Relaxed point defects in CdZn2Sn3N6 (I-4)

Each is one defect in a periodic cell, named by the atoms that it adds and removes. Nearby atoms may have rearranged, and its site needn't be the most stable one. Unless it was free, the lattice is the bulk crystal's, which may come from another functional.

Sn in place of one N atom (Cd8N47Sn25Zn16, charge +5), loosely relaxed in r2SCAN+rVV10:
96
Lattice="0 9.6645 0 9.6645 4.8322 0 2.4161 -2.4161 -14.4297" pbc="T T T"
Sn 4.55 -0.101 -14.421
Zn 2.418 2.402 -14.405
Sn 9.704 4.868 -14.416
Zn 7.215 7.143 -14.428
Sn 9.838 9.628 -14.418
Zn 7.189 0.287 -14.28
N 3.449 -1.285 -13.196
N 3.629 3.593 -13.241
N 8.483 3.657 -13.229
N 6.02 6.02 -13.227
N 10.883 6.052 -13.221
N 8.393 8.521 -13.171
N 10.905 10.839 -13.195
N 5.854 0.888 -13.017
Sn 9.65 2.387 -12.081
Zn 2.419 4.761 -12.052
Zn 7.227 4.81 -12.069
Sn 4.659 7.11 -12.148
Zn 2.337 -0.013 -12.005
Sn 4.792 2.415 -12.019
Sn 9.691 7.221 -12.034
Sn 7.079 9.427 -11.624
N 3.533 1.222 -10.903
N 6.123 3.542 -10.938
N 10.884 3.524 -10.906
N 3.522 6.045 -10.873
N 8.339 6.107 -10.941
N 10.942 8.386 -10.905
N 8.352 10.903 -10.882
Sn 2.402 2.397 -9.598
Sn 7.231 2.456 -9.581
Cd 4.839 4.789 -9.574
Cd 9.658 4.812 -9.584
Sn 2.372 7.231 -9.612
Cd 4.763 0.025 -9.514
Sn 7.362 7.145 -9.479
Cd 9.723 9.654 -9.534
N 3.551 8.338 -8.351
N 6.122 1.256 -8.347
N 3.547 3.515 -8.322
N 8.384 3.538 -8.309
N 6.098 6.098 -8.309
N 10.922 6.106 -8.325
N 8.429 8.368 -8.279
N 10.946 10.961 -8.294
Sn 2.394 -0.027 -7.183
Zn 4.815 2.4 -7.179
Sn 2.423 4.821 -7.17
Zn 4.815 7.23 -7.18
Sn 7.255 9.658 -7.15
Zn 9.663 12.07 -7.164
Sn 7.254 4.801 -7.13
Zn 9.702 7.213 -7.121
N 3.701 1.117 -6.073
N 5.946 8.496 -6.071
N 1.118 3.695 -6.043
N 5.93 3.672 -6.042
N 3.71 5.976 -6.048
N 8.549 5.953 -6.025
N 1.115 8.508 -6.036
N 8.549 10.798 -6.043
Cd 2.398 2.391 -4.801
Sn 4.827 4.848 -4.761
Cd 2.415 7.237 -4.763
Cd 7.238 7.237 -4.78
Sn 4.82 9.635 -4.798
Cd 7.264 12.076 -4.78
Sn 9.676 4.816 -4.731
Sn 9.665 9.659 -4.747
N 3.652 3.715 -3.491
N 1.166 5.937 -3.452
N 8.486 8.537 -3.476
N 3.663 8.572 -3.453
N 6 10.742 -3.503
N 1.161 1.126 -3.437
N 8.507 3.688 -3.438
N 5.972 5.955 -3.438
Sn 4.81 2.375 -2.514
Zn 7.286 4.872 -2.365
Sn 9.626 7.249 -2.374
Sn 4.836 7.298 -2.37
Sn 9.688 12.061 -2.352
Zn 2.414 4.808 -2.317
Zn 2.384 9.639 -2.319
Zn 7.24 9.644 -2.328
N 1.162 3.637 -1.163
N 3.624 6.049 -1.185
N 8.483 10.811 -1.172
N 6.037 3.537 -1.13
N 8.447 6.035 -1.146
N 1.205 8.447 -1.134
N 6.041 8.469 -1.13
N 3.667 10.981 -1.046
Zn 5.069 5.17 -0.224
Sn 2.398 7.208 -0.004
Zn 9.592 14.435 -0.035

Sn in place of one N atom (Cd8N47Sn25Zn16, charge -1), loosely relaxed in r2SCAN+rVV10:
96
Lattice="0 9.6645 0 9.6645 4.8322 0 2.4161 -2.4161 -14.4297" pbc="T T T"
Sn 4.81 -0.015 -14.399
Zn 12.055 2.408 -14.411
Zn 7.23 7.219 -14.412
N 6.023 1.207 -13.26
N 3.595 3.628 -13.35
N 8.365 3.636 -13.318
N 6.027 6.016 -13.278
N 10.838 6.03 -13.274
N 8.448 8.432 -13.289
N 10.834 10.847 -13.301
N 3.594 -1.218 -13.248
Sn 9.564 2.389 -12.193
Zn 2.358 4.761 -12.191
Zn 7.255 9.643 -12.163
Zn 2.384 -0.002 -12.121
Sn 4.825 2.495 -12.149
Zn 7.229 4.846 -12.109
Sn 4.804 7.206 -12.099
Sn 9.627 7.227 -12.087
N 3.493 1.364 -11.057
N 10.839 3.537 -11.088
N 3.516 5.955 -11.082
N 6.178 8.329 -11.05
N 6.107 3.591 -10.953
N 10.906 8.398 -10.972
N 8.342 10.915 -10.985
N 8.365 6.074 -10.933
Cd 5.027 0.246 -9.956
Sn 2.288 7.13 -9.866
Sn 2.397 2.441 -9.668
Sn 7.3 2.472 -9.68
Cd 9.734 4.843 -9.653
Cd 4.816 4.863 -9.613
Sn 7.204 7.212 -9.635
Cd 9.589 9.62 -9.647
N 6.151 1.399 -8.36
N 3.556 3.526 -8.355
N 8.518 3.486 -8.375
N 10.902 10.884 -8.391
N 6.257 5.95 -8.305
N 10.824 6.283 -8.347
Sn 3.942 8.315 -8.296
N 8.285 8.388 -8.345
Zn 4.829 2.43 -7.191
Sn 7.391 4.7 -7.164
Sn 2.429 4.83 -7.216
Zn 9.574 7.336 -7.18
Sn 7.193 9.7 -7.204
Zn 9.729 12.035 -7.197
Sn 2.26 0.197 -7.104
Zn 5.207 6.878 -6.824
N 1.104 3.723 -6.054
N 8.542 10.799 -6.065
N 3.682 1.269 -5.952
N 6.006 3.653 -6.027
N 8.554 5.968 -6.014
N 1.037 8.564 -5.992
N 3.736 5.816 -5.934
N 6.049 8.556 -5.911
Cd 2.426 7.253 -4.849
Cd 2.346 2.483 -4.697
Sn 4.861 4.694 -4.659
Sn 9.615 4.826 -4.664
Cd 7.293 7.214 -4.68
Sn 4.789 9.689 -4.743
Sn 9.649 9.675 -4.748
Cd 7.262 12.018 -4.728
N 1.153 5.982 -3.482
N 3.647 8.529 -3.474
N 1.123 1.135 -3.416
N 3.665 3.66 -3.357
N 8.461 3.684 -3.4
N 5.976 5.929 -3.432
N 8.538 8.54 -3.426
N 5.956 10.778 -3.43
Sn 4.805 7.241 -2.352
Sn 4.808 2.358 -2.266
Zn 2.381 4.839 -2.305
Zn 7.217 4.811 -2.252
Sn 9.651 7.248 -2.276
Zn 7.226 9.641 -2.317
Zn 2.396 9.656 -2.31
Sn 9.659 12.064 -2.321
N 3.588 6.042 -1.186
N 1.18 8.474 -1.165
N 6.012 8.451 -1.178
N 8.443 10.837 -1.18
N 1.208 3.622 -1.135
N 6.01 3.601 -1.131
N 8.425 6.031 -1.132
N 3.583 10.825 -1.116
Zn 4.777 4.825 -0.035
Sn 2.401 7.266 -0.03
Sn 7.204 7.252 -0.001
Zn 9.633 9.641 -0.006
Sn 7.238 12.038 -0.023

Sn in place of one N atom (Cd8N47Sn25Zn16, charge +2, atomic moments summing to 0.7 μB), loosely relaxed in r2SCAN+rVV10:
96
Lattice="0 9.6645 0 9.6645 4.8322 0 2.4161 -2.4161 -14.4297" pbc="T T T"
Sn 4.81 4.816 -14.387
N 3.54 -1.253 -13.283
N 3.55 3.588 -13.286
N 10.875 5.994 -13.253
N 8.475 8.388 -13.278
N 10.917 10.806 -13.297
N 8.565 3.644 -13.233
N 5.973 6.05 -13.22
N 5.917 1.109 -13.103
Zn 7.207 2.475 -12.517
Zn 2.416 -0.041 -12.102
Sn 9.922 2.451 -12.096
Zn 2.372 4.763 -12.086
Sn 4.562 2.372 -12.013
Zn 7.199 5.018 -12.05
Sn 9.679 7.162 -12.05
Sn 4.766 7.29 -11.96
Sn 7.186 9.361 -11.858
N 6.111 3.446 -11.032
N 8.408 11.074 -11.049
N 3.459 5.989 -10.948
N 8.332 6.12 -10.874
N 10.922 8.343 -10.919
N 3.48 1.152 -10.825
N 11.018 3.596 -10.848
Sn 2.349 2.369 -9.57
Sn 7.233 2.399 -9.575
Cd 4.823 4.814 -9.638
Cd 9.616 4.805 -9.587
Sn 2.428 7.167 -9.602
Sn 7.154 7.29 -9.572
Cd 4.83 9.51 -9.6
Cd 9.638 9.63 -9.607
N 6.099 1.196 -8.377
N 3.557 3.494 -8.353
N 8.375 3.491 -8.305
N 6.107 6.028 -8.306
N 10.905 6.065 -8.293
N 3.554 8.279 -8.302
N 8.416 8.325 -8.288
N 10.914 10.905 -8.33
Sn 2.407 -0.064 -7.187
Zn 4.823 2.37 -7.202
Sn 2.41 4.779 -7.189
Zn 4.836 7.16 -7.165
Sn 7.261 9.612 -7.168
Zn 9.664 12.027 -7.171
Sn 7.245 4.778 -7.14
Zn 9.656 7.193 -7.146
N 3.705 1.098 -6.083
N 1.112 8.475 -6.052
N 5.948 8.471 -6.06
N 5.934 3.624 -6.038
N 1.12 3.651 -6.043
N 3.7 5.904 -6.04
N 8.539 5.917 -6.019
N 8.538 10.765 -6.041
Cd 2.422 2.372 -4.782
Cd 2.406 7.193 -4.78
Cd 7.241 7.204 -4.762
Sn 4.825 9.629 -4.793
Sn 9.662 9.623 -4.75
Cd 7.251 12.036 -4.757
Sn 4.819 4.773 -4.739
Sn 9.681 4.786 -4.743
N 1.161 1.095 -3.461
N 8.529 3.652 -3.468
N 1.149 5.915 -3.463
N 3.646 8.535 -3.503
N 8.507 8.496 -3.463
N 5.973 10.732 -3.484
N 3.672 3.653 -3.437
N 5.954 5.927 -3.448
Sn 4.806 2.319 -2.358
Zn 7.29 4.807 -2.38
Sn 4.81 7.284 -2.39
Zn 2.391 4.788 -2.327
Sn 9.672 7.216 -2.348
Zn 2.397 9.622 -2.315
Zn 7.243 9.633 -2.341
Sn 9.669 12.029 -2.335
N 6.084 3.531 -1.232
N 1.208 3.598 -1.151
N 8.444 6.002 -1.184
N 3.59 6.066 -1.197
N 1.216 8.405 -1.166
N 6.015 8.451 -1.169
N 8.435 10.822 -1.173
N 3.606 10.824 -1.136
Zn 4.973 4.913 -0.526
Sn 7.275 7.266 -0.062
Zn 0.013 9.618 -0.054
Sn 2.361 2.341 0
Zn 4.779 9.591 -0.009
Zn 9.63 9.622 -0.038
Sn 7.266 12.039 -0.012

Sn in place of one N atom (Cd8N47Sn25Zn16, charge +4, atomic moments summing to 0.7 μB), loosely relaxed in r2SCAN+rVV10:
96
Lattice="0 9.6645 0 9.6645 4.8322 0 2.4161 -2.4161 -14.4297" pbc="T T T"
Sn 4.808 4.783 -14.415
Sn 9.65 9.61 -14.421
N 3.525 -1.244 -13.3
N 3.568 3.563 -13.281
N 10.871 5.984 -13.263
N 10.911 10.787 -13.294
N 8.54 3.621 -13.22
N 5.986 6.018 -13.24
N 8.411 8.395 -13.205
N 5.897 0.982 -12.98
Zn 7.177 2.416 -12.571
Zn 2.385 -0.054 -12.107
Sn 9.884 2.405 -12.102
Zn 2.386 4.754 -12.103
Zn 7.205 4.98 -12.061
Sn 4.705 7.216 -12.089
Sn 9.709 7.165 -12.066
Sn 4.546 2.352 -11.984
Sn 7.141 9.318 -11.782
N 6.113 3.432 -11.048
N 8.343 11.003 -11.047
N 10.996 3.549 -10.872
N 3.495 6.001 -10.944
N 8.376 6.081 -10.903
N 10.922 8.362 -10.923
N 3.422 1.15 -10.823
Sn 2.331 2.391 -9.555
Sn 7.228 2.413 -9.577
Cd 4.841 4.794 -9.638
Cd 9.668 4.77 -9.58
Sn 2.438 7.176 -9.604
Cd 9.682 9.671 -9.601
Sn 7.364 7.221 -9.528
Cd 4.779 9.624 -9.543
N 6.113 1.217 -8.364
N 3.559 3.511 -8.355
N 6.114 6.1 -8.374
N 8.37 3.51 -8.318
N 10.896 6.075 -8.287
N 3.572 8.3 -8.328
N 8.455 8.38 -8.277
N 10.934 10.93 -8.321
Sn 2.407 -0.054 -7.179
Zn 4.816 2.392 -7.187
Sn 2.421 4.799 -7.175
Sn 7.242 4.806 -7.156
Zn 4.838 7.194 -7.167
Zn 9.662 12.042 -7.167
Zn 9.686 7.206 -7.106
Sn 7.258 9.637 -7.143
N 3.71 1.106 -6.087
N 5.932 3.664 -6.062
N 1.113 8.482 -6.056
N 5.955 8.476 -6.06
N 1.129 3.673 -6.035
N 3.717 5.934 -6.047
N 8.534 5.933 -6.031
N 8.544 10.783 -6.037
Cd 2.423 2.374 -4.776
Cd 2.397 7.197 -4.771
Sn 4.823 9.634 -4.792
Cd 7.237 12.056 -4.768
Sn 4.821 4.794 -4.737
Sn 9.677 4.791 -4.746
Cd 7.242 7.211 -4.749
Sn 9.659 9.634 -4.741
N 1.157 1.097 -3.461
N 8.524 3.654 -3.474
N 1.139 5.925 -3.451
N 3.643 8.542 -3.504
N 8.508 8.503 -3.454
N 5.978 10.737 -3.492
N 3.678 3.66 -3.446
N 5.96 5.931 -3.434
Sn 4.804 2.318 -2.37
Zn 7.299 4.804 -2.384
Sn 4.812 7.298 -2.397
Zn 2.391 4.788 -2.345
Sn 9.672 7.219 -2.348
Zn 2.389 9.621 -2.319
Zn 7.237 9.633 -2.341
Sn 9.645 12.028 -2.326
N 6.086 3.518 -1.229
N 8.446 5.999 -1.177
N 3.601 6.053 -1.205
N 1.212 8.396 -1.162
N 6.015 8.451 -1.157
N 1.215 3.605 -1.147
N 3.61 10.822 -1.136
N 8.412 10.816 -1.147
Zn 5.022 4.943 -0.577
Sn 7.265 7.251 -0.062
Zn 9.659 14.435 -0.077
Sn 2.366 2.344 -0.018
Zn 4.775 9.588 -0.023
Zn 9.628 9.614 -0.043

Sn in place of one Cd atom (Cd7N48Sn25Zn16, charge +2), loosely relaxed in r2SCAN+rVV10:
96
Lattice="0 9.6645 0 9.6645 4.8322 0 2.4161 -2.4161 -14.4297" pbc="T T T"
Zn 2.417 -2.408 -14.422
Zn 2.422 2.415 -14.416
Zn 7.251 2.409 -14.423
Sn 4.834 4.83 -14.415
Zn 7.246 7.251 -14.421
N 3.62 -1.197 -13.275
N 6.051 1.198 -13.272
N 3.622 3.624 -13.263
N 8.449 3.631 -13.279
N 6.05 6.038 -13.268
N 10.876 6.038 -13.273
N 8.456 8.458 -13.274
N 10.886 10.864 -13.276
Zn 2.414 -0.001 -12.115
Sn 4.84 2.41 -12.097
Sn 9.665 2.414 -12.113
Zn 2.414 4.825 -12.112
Zn 7.249 4.827 -12.113
Sn 9.662 7.245 -12.097
Sn 4.833 7.251 -12.103
Zn 7.252 9.659 -12.113
N 3.55 1.261 -10.954
N 6.121 3.565 -10.954
N 10.944 3.568 -10.965
N 3.551 6.093 -10.964
N 8.378 6.092 -10.954
N 6.116 8.4 -10.957
N 10.945 8.396 -10.95
N 8.386 10.929 -10.962
Sn 2.418 2.414 -9.675
Sn 7.257 2.416 -9.675
Cd 4.836 4.833 -9.658
Cd 9.664 4.828 -9.654
Sn 2.416 7.249 -9.691
Sn 7.243 7.244 -9.674
Cd 4.839 0 -9.649
Cd 9.66 9.664 -9.65
N 6.116 1.307 -8.357
N 3.549 3.546 -8.351
N 3.55 8.35 -8.358
N 8.383 8.357 -8.358
N 10.95 10.977 -8.359
N 8.396 3.529 -8.345
N 6.104 6.131 -8.346
N 10.95 6.119 -8.35
Sn 2.446 0.011 -7.242
Zn 4.834 2.422 -7.231
Sn 2.39 4.822 -7.243
Sn 7.25 4.831 -7.227
Zn 9.667 7.246 -7.231
Zn 4.849 7.267 -7.238
Sn 7.25 9.664 -7.232
Zn 9.651 12.06 -7.237
N 3.714 1.136 -6.074
N 1.122 3.699 -6.074
N 5.92 3.729 -6.082
N 8.58 5.936 -6.085
N 5.964 8.516 -6.07
N 8.535 10.811 -6.07
N 3.617 6.034 -5.971
N 1.22 8.461 -5.97
Cd 2.42 2.418 -4.793
Cd 7.217 2.414 -4.797
Sn 2.421 7.249 -4.789
Cd 7.288 7.252 -4.798
Sn 4.852 9.674 -4.795
Sn 9.652 9.66 -4.793
Sn 4.852 4.826 -4.734
Sn 9.651 4.842 -4.737
N 1.219 6.068 -3.577
N 3.62 8.435 -3.576
N 1.158 1.134 -3.481
N 3.68 3.702 -3.478
N 8.502 3.685 -3.487
N 6.005 5.982 -3.486
N 8.544 8.559 -3.474
N 5.959 10.773 -3.472
Sn 4.829 2.414 -2.325
Zn 2.441 4.821 -2.307
Zn 7.256 4.835 -2.309
Sn 4.855 7.225 -2.313
Sn 9.676 7.257 -2.328
Zn 2.397 9.68 -2.308
Zn 7.255 9.668 -2.32
Sn 9.649 12.106 -2.311
N 6.051 3.628 -1.177
N 1.224 3.65 -1.182
N 3.613 6.038 -1.174
N 8.458 6.043 -1.176
N 1.226 8.462 -1.172
N 6.038 8.473 -1.185
N 3.614 10.85 -1.185
N 8.468 10.86 -1.182
Sn 2.42 2.418 -0.006
Sn 7.248 7.252 -0.004
Sn 7.253 12.077 -0.003

Sn in place of one Zn atom (Cd8N48Sn25Zn15, charge +2), loosely relaxed in r2SCAN+rVV10:
96
Lattice="0 9.6645 0 9.6645 4.8322 0 2.4161 -2.4161 -14.4297" pbc="T T T"
N 3.616 -1.203 -13.268
N 6.051 1.199 -13.27
N 3.615 3.632 -13.269
N 8.448 3.633 -13.271
N 6.049 6.033 -13.268
N 10.884 6.032 -13.271
N 8.448 8.462 -13.266
N 10.884 10.868 -13.266
Zn 2.413 -0.005 -12.126
Sn 4.831 2.413 -12.122
Sn 9.656 2.413 -12.119
Zn 2.41 4.824 -12.124
Zn 7.243 4.825 -12.126
Sn 4.831 7.245 -12.118
Sn 9.67 7.246 -12.119
Zn 7.247 9.663 -12.123
N 3.544 1.265 -10.968
N 6.115 3.561 -10.966
N 10.939 3.571 -10.962
N 3.559 6.092 -10.957
N 8.386 6.086 -10.965
N 6.1 8.399 -10.954
N 10.94 8.401 -10.958
N 8.385 10.923 -10.96
Cd 4.845 0.042 -9.687
Sn 2.414 2.417 -9.691
Sn 7.249 2.412 -9.691
Cd 4.819 4.79 -9.686
Cd 9.664 4.832 -9.653
Sn 2.381 7.221 -9.717
Sn 7.284 7.273 -9.719
Cd 9.665 9.664 -9.656
N 6.116 1.3 -8.361
N 3.549 3.53 -8.362
N 8.384 3.526 -8.375
N 6.131 6.123 -8.371
N 10.945 6.137 -8.373
N 3.536 8.371 -8.371
N 8.378 8.355 -8.354
N 10.951 10.973 -8.353
Sn 2.379 0.044 -7.196
Zn 4.834 2.418 -7.224
Sn 2.375 4.791 -7.24
Sn 7.289 4.789 -7.195
Sn 4.834 7.247 -7.217
Zn 9.662 7.244 -7.213
Sn 7.294 9.707 -7.239
Zn 9.669 12.089 -7.214
N 3.729 1.128 -6.081
N 1.115 3.693 -6.06
N 5.941 3.704 -6.08
N 3.708 5.951 -6.063
N 8.549 5.964 -6.072
N 1.12 8.534 -6.073
N 5.961 8.544 -6.065
N 8.555 10.805 -6.06
Cd 2.419 2.415 -4.777
Cd 7.254 12.084 -4.776
Sn 4.863 4.8 -4.717
Sn 9.668 4.834 -4.744
Cd 7.295 7.236 -4.743
Cd 2.377 7.263 -4.745
Sn 4.81 9.699 -4.719
Sn 9.667 9.666 -4.746
N 1.159 1.136 -3.476
N 3.68 3.695 -3.473
N 8.514 3.699 -3.475
N 1.153 5.962 -3.467
N 5.99 5.978 -3.476
N 3.684 8.522 -3.478
N 8.52 8.538 -3.467
N 5.994 10.804 -3.472
Sn 4.837 2.418 -2.311
Zn 2.421 4.836 -2.308
Zn 7.261 4.835 -2.308
Sn 4.837 7.251 -2.316
Sn 9.675 7.25 -2.321
Zn 2.416 9.668 -2.31
Zn 7.257 9.668 -2.306
Sn 9.662 12.083 -2.32
N 1.221 3.635 -1.165
N 6.052 3.638 -1.166
N 3.622 6.035 -1.167
N 8.456 6.037 -1.168
N 1.217 8.466 -1.169
N 6.05 8.469 -1.167
N 3.621 10.863 -1.167
N 8.452 10.868 -1.163
Zn 0.001 0.001 -0.006
Sn 2.417 2.414 -0.003
Zn 0.002 4.833 -0.005
Zn 4.833 4.834 -0.003
Sn 2.416 7.249 -0.005
Sn 7.251 7.248 -0.005
Zn 4.834 9.664 0
Sn 7.25 12.082 0.001

Zn in place of one Sn atom (Cd18N108Sn53Zn37, charge -2), relaxed in r2SCAN+rVV10:
216
Lattice="14.4967 0 0 0 14.4967 0 7.2484 7.2484 14.4297" pbc="T T T"
Zn 4.822 0.008 -0.001
Zn 9.677 0.012 0.001
Sn 7.247 2.416 -0.001
Zn 4.819 4.822 0.001
Sn 7.246 7.247 0.001
Sn 12.082 7.248 -0.001
Zn 4.831 9.663 0
Zn 9.664 9.667 -0.001
Sn 2.414 12.082 -0.001
Sn 7.25 12.083 0.001
N 1.202 1.215 1.161
N 6.036 1.213 1.169
N 10.878 1.236 1.151
N 3.621 3.598 1.154
N 8.458 3.622 1.166
N 13.297 3.619 1.159
N 6.031 6.044 1.166
N 1.195 6.053 1.168
N 10.865 6.051 1.168
N 3.628 8.449 1.164
N 8.46 8.452 1.167
N 13.291 8.455 1.169
N 1.205 10.875 1.169
N 6.036 10.878 1.167
N 10.868 10.882 1.163
N 3.633 13.278 1.169
N 8.465 13.287 1.165
N 13.302 13.278 1.167
Zn 4.817 2.419 2.311
Zn 9.682 2.42 2.306
Zn 14.501 2.42 2.304
Sn 2.413 4.821 2.307
Sn 7.245 4.831 2.332
Sn 12.085 4.823 2.313
Zn 4.828 7.246 2.325
Zn 14.496 7.247 2.322
Zn 9.667 7.251 2.325
Sn 2.417 9.662 2.333
Sn 7.248 9.665 2.335
Sn 12.081 9.672 2.332
Zn 4.834 12.083 2.326
Zn 9.672 12.089 2.322
Zn 14.501 12.088 2.32
Sn 2.414 14.508 2.314
Sn 7.253 14.501 2.332
Sn 12.086 14.511 2.306
N 5.963 3.678 3.474
N 10.797 3.691 3.475
N 15.631 3.682 3.473
N 3.692 5.973 3.467
N 8.527 5.986 3.476
N 13.355 5.982 3.472
N 5.965 8.512 3.477
N 10.797 8.521 3.478
N 15.63 8.513 3.479
N 3.703 10.811 3.478
N 8.534 10.819 3.474
N 13.366 10.819 3.478
N 5.973 13.345 3.478
N 15.642 13.348 3.475
N 10.808 13.358 3.467
N 3.703 15.639 3.476
N 13.367 15.649 3.471
N 8.538 15.654 3.471
Cd 2.416 2.412 4.782
Cd 7.25 2.416 4.789
Cd 12.083 2.42 4.781
Sn 4.828 4.83 4.759
Sn 9.664 4.838 4.764
Sn 14.493 4.832 4.754
Cd 2.418 7.241 4.79
Cd 7.246 7.248 4.803
Cd 12.075 7.247 4.794
Sn 4.834 9.663 4.77
Sn 9.663 9.669 4.769
Sn 14.497 9.666 4.765
Cd 2.423 12.083 4.796
Cd 7.253 12.081 4.802
Cd 12.079 12.088 4.79
Sn 4.834 14.491 4.765
Sn 9.67 14.501 4.757
Sn 14.5 14.498 4.754
N 3.697 3.71 6.072
N 8.528 3.72 6.072
N 13.361 3.72 6.073
N 5.955 5.947 6.073
N 15.622 5.948 6.071
N 10.786 5.959 6.082
N 3.7 8.54 6.075
N 8.53 8.552 6.077
N 13.36 8.552 6.074
N 5.968 10.78 6.077
N 10.796 10.791 6.074
N 15.633 10.78 6.074
N 3.711 13.372 6.083
N 8.542 13.385 6.072
N 13.371 13.383 6.072
N 5.969 15.612 6.071
N 10.8 15.621 6.07
N 15.632 15.61 6.073
Zn 7.245 4.841 7.227
Zn 12.074 4.838 7.219
Zn 16.91 4.832 7.215
Sn 14.49 7.249 7.217
Sn 4.84 7.253 7.233
Sn 9.651 7.256 7.24
Zn 7.248 9.665 7.241
Zn 12.071 9.667 7.226
Zn 16.92 9.662 7.226
Sn 4.844 12.073 7.242
Sn 9.656 12.078 7.232
Sn 14.501 12.08 7.218
Zn 7.25 14.488 7.226
Zn 12.081 14.497 7.214
Zn 16.917 14.489 7.22
Sn 4.832 16.907 7.215
Sn 9.664 16.919 7.214
Sn 14.496 16.912 7.211
N 8.341 6.124 8.366
N 13.189 6.123 8.364
N 18.022 6.114 8.356
N 6.132 8.378 8.372
N 10.954 8.4 8.37
N 15.791 8.377 8.361
N 18.037 10.929 8.369
N 8.364 10.953 8.372
N 13.201 10.951 8.361
N 6.155 13.206 8.366
N 10.971 13.214 8.356
N 15.803 13.205 8.366
N 8.367 15.787 8.356
N 13.198 15.784 8.359
N 18.033 15.774 8.363
N 6.129 18.038 8.357
N 15.794 18.041 8.359
N 10.959 18.05 8.363
Cd 9.649 4.849 9.64
Cd 14.496 9.664 9.649
Cd 4.845 14.477 9.641
Cd 9.66 14.491 9.635
Cd 14.5 14.494 9.637
Cd 14.492 19.331 9.637
Cd 19.332 19.334 9.635
Sn 7.269 7.294 9.726
Sn 12.063 7.257 9.676
Sn 16.916 7.251 9.674
Cd 4.885 9.675 9.708
Cd 9.608 9.654 9.709
Sn 7.225 12.035 9.726
Sn 12.075 12.077 9.674
Sn 16.928 12.07 9.678
Sn 7.247 16.912 9.673
Sn 12.078 16.915 9.671
Sn 16.914 16.909 9.671
N 6.086 6.102 10.946
N 8.408 13.228 10.946
N 10.927 6.112 10.962
N 15.756 6.113 10.953
N 8.392 8.392 10.997
N 13.224 8.385 10.96
N 18.057 8.375 10.959
N 6.103 10.937 10.996
N 15.766 10.944 10.962
N 10.932 10.955 10.96
N 13.234 13.217 10.953
N 18.064 13.216 10.963
N 6.096 15.779 10.958
N 10.929 15.78 10.954
N 15.76 15.779 10.958
N 8.397 18.047 10.957
N 13.23 18.046 10.958
N 18.061 18.046 10.952
Zn 9.624 7.281 12.092
Zn 14.492 7.252 12.106
Zn 19.373 7.286 12.129
Zn 7.247 9.665 12.106
Sn 12.062 9.663 12.107
Sn 16.928 9.666 12.108
Zn 9.62 12.049 12.131
Zn 19.368 12.045 12.093
Zn 14.494 12.075 12.107
Sn 7.251 14.487 12.098
Sn 12.076 14.494 12.098
Sn 16.914 14.493 12.101
Zn 9.659 16.912 12.107
Zn 14.494 16.912 12.107
Zn 19.327 16.912 12.106
Sn 7.243 19.338 12.098
Sn 12.077 19.332 12.101
Sn 16.915 19.333 12.098
N 20.56 8.438 13.236
N 8.435 10.891 13.236
N 10.864 8.447 13.277
N 15.698 8.452 13.264
N 13.291 10.876 13.265
N 18.128 10.881 13.277
N 10.87 13.285 13.263
N 15.698 13.282 13.268
N 20.53 13.292 13.269
N 8.46 15.711 13.266
N 13.293 15.71 13.264
N 18.122 15.712 13.268
N 10.869 18.112 13.268
N 15.698 18.116 13.263
N 20.53 18.114 13.264
N 8.462 20.532 13.27
N 13.293 20.543 13.269
N 18.123 20.543 13.261
Zn 7.23 7.29 14.379
Sn 19.395 9.642 14.368
Sn 9.601 9.689 14.37
Zn 7.268 12.042 14.379
Zn 16.922 12.074 14.427
Sn 9.661 14.49 14.427
Zn 7.247 16.914 14.427
Sn 19.332 19.339 14.425
